Relaxed crystal structures

KMoF4 (P4/mbm), relaxed in PBE:
{"group": "P4/mbm", "cell": {"a": 5.574, "c": 6.773}, "sites": [["K", "2c", 0, 0.5, 0.5], ["Mo", "2a", 0, 0, 0], ["F", "4g", 0.3249, 0.8249, 0], ["F", "4e", 0, 0, 0.302]]}

CrMoF6 (R-3), relaxed in PBE:
{"group": "R-3", "cell": {"a": 5.302, "c": 13.787}, "sites": [["Mo", "3a", 0, 0, 0], ["Cr", "3b", 0, 0, 0.5], ["F", "18f", 0.0694, 0.3453, 0.086]]}

ScMoF6 (P4/mmm), relaxed in PBE:
{"group": "P4/mmm", "cell": {"a": 4.081, "c": 8.17}, "sites": [["Mo", "1a", 0, 0, 0], ["Sc", "1b", 0, 0, 0.5], ["F", "2f", 0, 0.5, 0], ["F", "2e", 0, 0.5, 0.5], ["F", "2g", 0, 0, 0.2519]]}

CsZnMoF6 (Imma), relaxed in PBE:
{"group": "Imma", "cell": {"a": 7.537, "b": 7.688, "c": 10.925}, "sites": [["Mo", "4a", 0, 0, 0], ["Zn", "4c", 0.25, 0.25, 0.25], ["Cs", "4e", 0, 0.25, 0.6018], ["F", "4e", 0, 0.25, 0.9253], ["F", "4e", 0, 0.25, 0.3092], ["F", "16j", 0.2022, 0.0542, 0.1205]]}

LiMoF4 (P2/c), relaxed in PBE:
{"group": "P2/c", "cell": {"a": 5.007, "b": 5.799, "c": 4.614, "beta": 93.15}, "sites": [["Mo", "2e", 0, 0.1164, 0.25], ["Li", "2f", 0.5, 0.623, 0.25], ["F", "4g", 0.2688, 0.8673, 0.4253], ["F", "4g", 0.2497, 0.36, 0.4114]]}

LiMoF4 (P-1), relaxed in PBE:
{"group": "P-1", "cell": {"a": 5.289, "b": 6.343, "c": 4.451, "alpha": 93.7, "beta": 94.88, "gamma": 78.01}, "sites": [["Mo", "2i", -0.0144, 0.1094, 0.2541], ["Li", "2i", 0.5886, 0.664, 0.2109], ["F", "2i", 0.2873, 0.8662, 0.4306], ["F", "2i", 0.7541, 0.891, 0.0604], ["F", "2i", 0.1814, 0.3199, 0.4394], ["F", "2i", 0.7119, 0.3562, 0.0953]]}

NaMoF4 (P2/c), relaxed in PBE:
{"group": "P2/c", "cell": {"a": 5.442, "b": 6.314, "c": 4.674, "beta": 90.55}, "sites": [["Mo", "2e", 0, 0.1072, 0.25], ["Na", "2f", 0.5, 0.6339, 0.25], ["F", "4g", 0.2506, 0.8827, 0.4187], ["F", "4g", 0.2275, 0.3342, 0.388]]}

ScMoF6 (P4/mbm), relaxed in PBE:
{"group": "P4/mbm", "cell": {"a": 5.743, "c": 8.173}, "sites": [["Sc", "2a", 0, 0, 0], ["Mo", "2b", 0, 0, 0.5], ["F", "4e", 0, 0, 0.2483], ["F", "4g", 0.2491, 0.7491, 0], ["F", "4h", 0.2866, 0.7866, 0.5]]}
